Relaxed surfaces of Os2Si3 (P-4c2)

Miller indices refer to the conventional cell with roughly a = 5.6 Å, c = 8.9 Å. A slab's termination, or an adsorbate's site, needn't be the most stable one. Unless it was free, the lattice is the bulk crystal's, which may come from another functional.

A (001) slab (32 Os and 48 Si atoms), relaxed in r2SCAN+rVV10 with the first 42 atoms held:
80
Lattice="7.932 0 0 0 7.932 0 0 0 32.1121" pbc="T T F"
Os 3.966 0 11.623
Os 0 3.966 11.623
Si 6.185 0.607 12.445
Si 5.713 3.359 12.445
Si 2.219 4.573 12.445
Si 1.747 7.325 12.445
Os 1.983 1.983 12.759
Os 5.949 5.949 12.759
Os 0 0 13.84
Si 3.966 1.342 13.84
Si 0 2.624 13.84
Os 3.966 3.966 13.84
Si 0 5.308 13.84
Si 3.966 6.59 13.84
Os 5.949 1.983 14.92
Os 1.983 5.949 14.92
Si 1.747 0.607 15.234
Si 2.219 3.359 15.234
Si 5.713 4.573 15.234
Si 6.185 7.325 15.234
Os 3.966 0 16.056
Os 0 3.966 16.056
Si 7.325 1.747 16.878
Si 4.573 2.219 16.878
Si 3.359 5.713 16.878
Si 0.607 6.185 16.878
Os 1.983 1.983 17.192
Os 5.949 5.949 17.192
Os 0 0 18.273
Si 2.624 0 18.273
Si 5.308 0 18.273
Si 1.342 3.966 18.273
Os 3.966 3.966 18.273
Si 6.59 3.966 18.273
Os 5.949 1.983 19.353
Os 1.983 5.949 19.353
Si 0.607 1.747 19.667
Si 3.359 2.219 19.667
Si 4.573 5.713 19.667
Si 7.325 6.185 19.667
Os 3.966 0 20.489
Os 0 3.966 20.489
Os 3.966 0 7.51
Si 4.688 2.184 7.958
Si 3.244 5.748 7.958
Si 7.417 1.996 8.104
Si 0.515 5.936 8.104
Os 1.961 1.979 8.563
Os 5.971 5.953 8.563
Os 3.966 3.966 9.243
Os 0 0 9.27
Si 5.328 0.067 9.368
Si 6.562 3.949 9.414
Si 1.37 3.983 9.414
Si 2.604 7.865 9.368
Os 5.979 1.98 10.511
Os 1.953 5.952 10.511
Si 3.35 2.201 10.742
Si 4.582 5.731 10.742
Si 0.612 1.742 10.766
Si 7.32 6.19 10.766
Si 6.19 0.612 21.347
Si 1.742 7.32 21.347
Si 5.731 3.35 21.37
Si 2.201 4.582 21.37
Os 1.98 1.953 21.601
Os 5.952 5.979 21.601
Si 3.949 1.37 22.698
Si 0.067 2.604 22.744
Si 7.865 5.328 22.744
Si 3.983 6.562 22.698
Os 0 0 22.842
Os 3.966 3.966 22.869
Os 5.953 1.961 23.549
Os 1.979 5.971 23.549
Si 1.996 0.515 24.008
Si 5.936 7.417 24.008
Si 2.184 3.244 24.154
Si 5.748 4.688 24.154
Os 0 3.966 24.602

A (001) slab (16 Os and 24 Si atoms), relaxed in r2SCAN+rVV10 with the first 20 atoms held:
40
Lattice="5.6088 0 0 0 5.6088 0 0 0 31.2902" pbc="T T F"
Si 1.665 0.806 11.623
Si 3.944 4.802 11.623
Os 0 2.804 11.937
Os 0 0 13.018
Si 3.754 1.855 13.018
Si 1.855 3.754 13.018
Os 2.804 0 14.098
Si 0.806 1.665 14.412
Si 4.802 3.944 14.412
Os 2.804 2.804 15.234
Si 3.944 0.806 16.056
Si 1.665 4.802 16.056
Os 0 2.804 16.37
Os 0 0 17.451
Si 1.855 1.855 17.451
Si 3.754 3.754 17.451
Os 2.804 0 18.531
Si 4.802 1.665 18.845
Si 0.806 3.944 18.845
Os 2.804 2.804 19.667
Si 3.846 1.012 7.256
Si 1.763 4.597 7.256
Os 0 2.804 7.787
Os 0 0 8.445
Si 1.874 1.772 8.524
Si 3.735 3.837 8.524
Os 2.804 0 9.702
Si 4.803 1.681 9.936
Si 0.805 3.927 9.936
Os 2.804 2.804 10.817
Si 1.679 0.81 20.545
Si 3.93 4.799 20.545
Os 0 2.804 20.782
Si 3.786 1.857 21.876
Si 1.823 3.752 21.876
Os 0 0 22.033
Os 2.804 0 22.816
Si 0.743 1.792 23.305
Si 4.866 3.817 23.305
Os 2.804 2.804 23.728

A (001) slab (48 Os and 72 Si atoms), relaxed in r2SCAN+rVV10 with the first 50 atoms held:
120
Lattice="7.932 0 0 0 7.932 0 0 0 40.9782" pbc="T T F"
Si 1.747 0.607 15.234
Si 2.219 3.359 15.234
Si 5.713 4.573 15.234
Si 6.185 7.325 15.234
Os 3.966 0 16.056
Os 0 3.966 16.056
Si 7.325 1.747 16.878
Si 4.573 2.219 16.878
Si 3.359 5.713 16.878
Si 0.607 6.185 16.878
Os 1.983 1.983 17.192
Os 5.949 5.949 17.192
Os 0 0 18.273
Si 2.624 0 18.273
Si 5.308 0 18.273
Si 1.342 3.966 18.273
Os 3.966 3.966 18.273
Si 6.59 3.966 18.273
Os 5.949 1.983 19.353
Os 1.983 5.949 19.353
Si 0.607 1.747 19.667
Si 3.359 2.219 19.667
Si 4.573 5.713 19.667
Si 7.325 6.185 19.667
Os 3.966 0 20.489
Os 0 3.966 20.489
Si 6.185 0.607 21.311
Si 5.713 3.359 21.311
Si 2.219 4.573 21.311
Si 1.747 7.325 21.311
Os 1.983 1.983 21.625
Os 5.949 5.949 21.625
Os 0 0 22.706
Si 3.966 1.342 22.706
Si 0 2.624 22.706
Os 3.966 3.966 22.706
Si 0 5.308 22.706
Si 3.966 6.59 22.706
Os 5.949 1.983 23.786
Os 1.983 5.949 23.786
Si 1.747 0.607 24.1
Si 2.219 3.359 24.1
Si 5.713 4.573 24.1
Si 6.185 7.325 24.1
Os 3.966 0 24.922
Os 0 3.966 24.922
Si 7.325 1.747 25.744
Si 4.573 2.219 25.744
Si 3.359 5.713 25.744
Si 0.607 6.185 25.744
Os 3.966 0 7.516
Si 4.688 2.183 7.957
Si 3.244 5.749 7.957
Si 7.415 2 8.108
Si 0.517 5.932 8.108
Os 1.961 1.98 8.565
Os 5.971 5.952 8.565
Os 3.966 3.966 9.237
Os 0 0 9.265
Si 5.333 0.069 9.371
Si 6.557 3.947 9.422
Si 1.375 3.985 9.422
Si 2.599 7.863 9.371
Os 5.979 1.979 10.523
Os 1.953 5.953 10.523
Si 3.355 2.199 10.735
Si 4.577 5.733 10.735
Si 0.605 1.737 10.767
Si 7.327 6.195 10.767
Os 3.966 0 11.643
Os 0 3.966 11.65
Si 6.165 0.614 12.477
Si 5.721 3.366 12.457
Si 2.211 4.566 12.457
Si 1.767 7.318 12.477
Os 1.987 1.982 12.733
Os 5.945 5.95 12.733
Os 0 0 13.84
Si 3.963 1.345 13.836
Si 0.008 2.623 13.836
Os 3.966 3.966 13.838
Si 7.924 5.309 13.836
Si 3.969 6.587 13.836
Os 5.951 1.982 14.923
Os 1.981 5.95 14.923
Os 1.982 1.981 26.055
Os 5.95 5.951 26.055
Os 0 0 27.138
Si 5.309 0.008 27.142
Si 1.345 3.969 27.142
Os 3.966 3.966 27.14
Si 6.587 3.963 27.142
Si 2.623 7.924 27.142
Os 5.95 1.987 28.245
Os 1.982 5.945 28.245
Si 0.614 1.767 28.501
Si 3.366 2.211 28.521
Si 4.566 5.721 28.521
Si 7.318 6.165 28.501
Os 3.966 0 29.328
Os 0 3.966 29.335
Si 6.195 0.605 30.212
Si 5.733 3.355 30.243
Si 2.199 4.577 30.243
Si 1.737 7.327 30.212
Os 1.979 1.953 30.455
Os 5.953 5.979 30.455
Si 3.947 1.375 31.556
Si 0.069 2.599 31.608
Si 7.863 5.333 31.608
Si 3.985 6.557 31.556
Os 0 0 31.713
Os 3.966 3.966 31.741
Os 5.952 1.961 32.413
Os 1.98 5.971 32.413
Si 2 0.517 32.87
Si 5.932 7.415 32.87
Si 2.183 3.244 33.022
Si 5.749 4.688 33.022
Os 0 3.966 33.462

A (001) slab (24 Os and 36 Si atoms), relaxed in r2SCAN+rVV10 with the first 24 atoms held:
60
Lattice="5.6088 0 0 0 5.6088 0 0 0 40.1562" pbc="T T F"
Os 2.804 2.804 15.234
Si 3.944 0.806 16.056
Si 1.665 4.802 16.056
Os 0 2.804 16.37
Os 0 0 17.451
Si 1.855 1.855 17.451
Si 3.754 3.754 17.451
Os 2.804 0 18.531
Si 4.802 1.665 18.845
Si 0.806 3.944 18.845
Os 2.804 2.804 19.667
Si 1.665 0.806 20.489
Si 3.944 4.802 20.489
Os 0 2.804 20.803
Os 0 0 21.884
Si 3.754 1.855 21.884
Si 1.855 3.754 21.884
Os 2.804 0 22.964
Si 0.806 1.665 23.278
Si 4.802 3.944 23.278
Os 2.804 2.804 24.1
Si 3.944 0.806 24.922
Si 1.665 4.802 24.922
Os 0 2.804 25.236
Si 3.842 1.012 7.258
Si 1.767 4.597 7.258
Os 0 2.804 7.784
Os 0 0 8.439
Si 1.871 1.767 8.526
Si 3.738 3.841 8.526
Os 2.804 0 9.712
Si 4.803 1.675 9.932
Si 0.806 3.934 9.932
Os 2.804 2.804 10.815
Si 1.672 0.824 11.646
Si 3.937 4.785 11.646
Os 0 2.804 11.919
Os 0 0 13.017
Si 3.755 1.86 13.012
Si 1.854 3.749 13.012
Os 2.804 0 14.101
Si 0.807 1.664 14.412
Si 4.802 3.945 14.412
Os 0 0 26.316
Si 1.856 1.848 26.322
Si 3.753 3.761 26.322
Os 2.804 0 27.436
Si 4.8 1.677 27.689
Si 0.809 3.932 27.689
Os 2.804 2.804 28.502
Si 1.676 0.815 29.42
Si 3.933 4.794 29.42
Os 0 2.804 29.639
Si 3.79 1.856 30.737
Si 1.819 3.753 30.737
Os 0 0 30.908
Os 2.804 0 31.68
Si 0.741 1.793 32.175
Si 4.867 3.815 32.175
Os 2.804 2.804 32.587
